Relaxed structures from a DFT study of gaseous BHMeCl; name: chloro(methyl)borane

They can include metastable forms and fragments. An ion may have rearranged or come apart. Learned potentials proposed many of the starting structures.

The neutral form of BHMeCl (1 B, 1 C, 1 Cl and 4 H atoms, singlet), relaxed in ωB97X-D3(BJ):
7
pbc="F F F"
B -0.406 0.555 0.475
H -1.589 0.667 0.592
C 0.257 -0.495 -0.462
H 0.048 -1.492 -0.049
H 1.337 -0.386 -0.565
H -0.213 -0.485 -1.451
Cl 0.566 1.635 1.46

The cation of BHMeCl (1 B, 1 C, 1 Cl and 4 H atoms, charge +1, doublet), relaxed in ωB97X-D3(BJ):
7
pbc="F F F"
B -0.253 0.732 0.433
H -1.259 0.997 -0.219
C 0.189 -0.638 -0.407
H 0.159 -1.352 0.428
H 1.193 -0.316 -0.719
H -0.453 -0.916 -1.236
Cl 0.425 1.495 1.719

The anion of BHMeCl (1 B, 1 C, 1 Cl and 4 H atoms, charge -1, doublet), relaxed in ωB97X-D3(BJ):
7
pbc="F F F"
B -0.441 0.771 0.246
H -1.63 0.755 0.477
C 0.254 -0.473 -0.488
H 0.308 -1.362 0.169
H 1.283 -0.256 -0.8
H -0.308 -0.767 -1.384
Cl 0.533 1.333 1.78
